Relaxed structures: RbK2Ag3Sb2

In RbK2Ag3Sb2, every Rb atom was replaced by Na or Cs. Each began in the structure of RbK2Ag3Sb2, and the atoms and the lattice relaxed within its symmetry.

RbK2Ag3Sb2 (R-3m), relaxed in LDA (GPAW):
{"group": "R-3m", "cell": {"a": 5.983, "c": 22.109}, "sites": [["Ag", "9d", 0, 0.5, 0.5], ["K", "6c", 0, 0, 0.4146], ["Rb", "3a", 0, 0, 0], ["Sb", "6c", 0, 0, 0.2584]]}

RbK2Ag3Sb2 (R-3m), relaxed in r2SCAN-L (VASP):
{"group": "R-3m", "cell": {"a": 6.2, "c": 22.929}, "sites": [["Ag", "9d", 0, 0.5, 0.5], ["K", "6c", 0, 0, 0.4128], ["Rb", "3a", 0, 0, 0], ["Sb", "6c", 0, 0, 0.257]]}

K2NaAg3Sb2 (R-3m), unstable to distortion according to a learned potential, relaxed in PBEsol (our DFT code):
{"group": "R-3m", "cell": {"a": 5.984, "c": 22.264}, "sites": [["Ag", "9d", 0, 0.5, 0.5], ["K", "6c", 0, 0, 0.4129], ["Na", "3a", 0, 0, 0], ["Sb", "6c", 0, 0, 0.2603]]}

K2NaAg3Sb2 (R-3m), unstable to distortion according to a learned potential, relaxed in LDA (GPAW):
{"group": "R-3m", "cell": {"a": 5.855, "c": 21.846}, "sites": [["Ag", "9d", 0, 0.5, 0.5], ["K", "6c", 0, 0, 0.4139], ["Na", "3a", 0, 0, 0], ["Sb", "6c", 0, 0, 0.2617]]}

K2NaAg3Sb2 (R-3m), unstable to distortion according to a learned potential, relaxed in r2SCAN-L (VASP):
{"group": "R-3m", "cell": {"a": 6.071, "c": 22.803}, "sites": [["Ag", "9d", 0, 0.5, 0.5], ["K", "6c", 0, 0, 0.4113], ["Na", "3a", 0, 0, 0], ["Sb", "6c", 0, 0, 0.2596]]}

CsK2Ag3Sb2 (R-3m), relaxed in PBEsol (our DFT code):
{"group": "R-3m", "cell": {"a": 6.179, "c": 22.742}, "sites": [["Ag", "9d", 0, 0.5, 0.5], ["Cs", "3a", 0, 0, 0], ["K", "6c", 0, 0, 0.4143], ["Sb", "6c", 0, 0, 0.2553]]}

CsK2Ag3Sb2 (R-3m), relaxed in LDA (GPAW):
{"group": "R-3m", "cell": {"a": 6.043, "c": 22.335}, "sites": [["Ag", "9d", 0, 0.5, 0.5], ["Cs", "3a", 0, 0, 0], ["K", "6c", 0, 0, 0.4147], ["Sb", "6c", 0, 0, 0.2565]]}

CsK2Ag3Sb2 (R-3m), relaxed in r2SCAN-L (VASP):
{"group": "R-3m", "cell": {"a": 6.278, "c": 23.126}, "sites": [["Ag", "9d", 0, 0.5, 0.5], ["Cs", "3a", 0, 0, 0], ["K", "6c", 0, 0, 0.4131], ["Sb", "6c", 0, 0, 0.2551]]}

CsK2Ag3Sb2 (R-3m), held on the lattice of RbK2Ag3Sb2, relaxed in r2SCAN (our DFT code):
{"group": "R-3m", "cell": {"a": 6.201, "c": 22.912}, "sites": [["Ag", "9d", 0, 0.5, 0.5], ["Cs", "3a", 0, 0, 0], ["K", "6c", 0, 0, 0.4135], ["Sb", "6c", 0, 0, 0.2554]]}

CsK2Ag3Sb2 (R-3m), held on the lattice of RbK2Ag3Sb2, relaxed in PBEsol (our DFT code):
{"group": "R-3m", "cell": {"a": 6.122, "c": 22.541}, "sites": [["Ag", "9d", 0, 0.5, 0.5], ["Cs", "3a", 0, 0, 0], ["K", "6c", 0, 0, 0.4143], ["Sb", "6c", 0, 0, 0.2565]]}

CsK2Ag3Sb2 (R-3m), held on the lattice of RbK2Ag3Sb2, relaxed in LDA (GPAW):
{"group": "R-3m", "cell": {"a": 5.983, "c": 22.109}, "sites": [["Ag", "9d", 0, 0.5, 0.5], ["Cs", "3a", 0, 0, 0], ["K", "6c", 0, 0, 0.4149], ["Sb", "6c", 0, 0, 0.2578]]}

CsK2Ag3Sb2 (R-3m), held on the lattice of RbK2Ag3Sb2, relaxed in r2SCAN-L (VASP):
{"group": "R-3m", "cell": {"a": 6.2, "c": 22.931}, "sites": [["Ag", "9d", 0, 0.5, 0.5], ["Cs", "3a", 0, 0, 0], ["K", "6c", 0, 0, 0.4133], ["Sb", "6c", 0, 0, 0.2564]]}
